Relaxed structures from a DFT study of B at the coincidence interface of Mo(110) with bcc Ta(110)

They can include metastable forms and reference structures, such as a clean host or a free molecule. Learned potentials proposed many of the starting structures, and made any amorphous part.

A slab (BMo55Ta32), relaxed in r2SCAN with the first 17 atoms held:
88
Lattice="8.1857 0 0 -2.7286 7.7175 0 0 0 35.09" pbc="T T F"
Ta 0.708 0.125 13.314
Ta 3.364 1.287 13.292
Ta 6.138 2.074 13.314
Ta 0.764 3.126 13.301
Ta 3.575 4.18 13.314
Ta 6.35 4.964 13.292
Ta 0.819 6.128 13.314
Ta 3.491 6.987 13.344
Mo 4.412 0.63 15.666
Mo 1.676 0.697 15.743
Mo 7.089 0.718 15.71
Mo 3.439 3.192 15.743
Mo 6.141 3.328 15.743
Mo -0.281 5.822 15.743
Mo 2.494 5.797 15.71
Mo 5.173 5.881 15.666
Mo 0.693 3.268 15.888
Ta 4.87 0.215 6.508
Ta 7.596 1.195 6.508
Ta 2.141 2.146 6.511
Ta 4.862 3.117 6.507
Ta -0.602 4.088 6.507
Ta 2.13 5.037 6.51
Ta 4.853 6.017 6.505
Ta -0.597 6.977 6.507
Ta 0.762 0.216 8.708
Ta 3.49 1.193 8.711
Ta 6.222 2.143 8.707
Ta 0.769 3.117 8.716
Ta 3.502 4.091 8.711
Ta 6.233 5.042 8.707
Ta 0.776 6.018 8.709
Ta 3.498 6.976 8.706
Ta 4.849 0.234 11.01
Ta 7.581 1.182 11.013
Ta 2.122 2.161 11.03
Ta 4.867 3.118 11.015
Ta -0.585 4.075 11.018
Ta 2.135 5.059 11.021
Ta 4.873 6.005 11.005
Ta -0.598 6.973 11.014
Mo 2.562 1.955 17.948
Mo 3.435 7.127 17.947
Mo -0.204 1.981 17.962
Mo 5.267 1.979 17.957
Mo -1.158 4.582 17.958
Mo 1.614 4.553 17.959
Mo 4.329 4.561 17.97
Mo -2.032 7.138 17.966
Mo 0.714 7.113 17.963
Mo 1.614 0.693 20.17
Mo 4.346 0.699 20.182
Mo 7.073 0.702 20.183
Mo 0.715 3.268 20.177
Mo 3.442 3.276 20.172
Mo 6.166 3.272 20.174
Mo -0.198 5.847 20.176
Mo 2.528 5.846 20.181
Mo 5.251 5.848 20.184
Mo -0.2 1.989 22.404
Mo 2.531 1.988 22.426
Mo 5.258 1.985 22.413
Mo -1.11 4.558 22.406
Mo 1.618 4.569 22.408
Mo 4.341 4.562 22.406
Mo -2.015 7.138 22.405
Mo 0.717 7.132 22.406
Mo 3.442 7.13 22.409
Mo 1.645 0.724 24.625
Mo 4.371 0.709 24.633
Mo 0.708 3.281 24.633
Mo 3.423 3.283 24.644
Mo 6.149 3.252 24.618
Mo 5.259 5.849 24.636
Mo -0.194 5.859 24.631
Mo 7.096 0.704 24.658
Mo 2.525 5.845 24.681
Mo 2.523 2.026 26.737
Mo -0.203 1.989 26.796
Mo 5.264 1.953 26.768
Mo -1.078 4.484 26.765
Mo 1.573 4.613 26.868
Mo 4.382 4.602 26.857
Mo 0.721 7.136 26.851
Mo -2.026 7.167 26.863
Mo 3.456 7.153 26.87
B -0.547 5.993 28.206
Mo 5.486 5.744 28.686
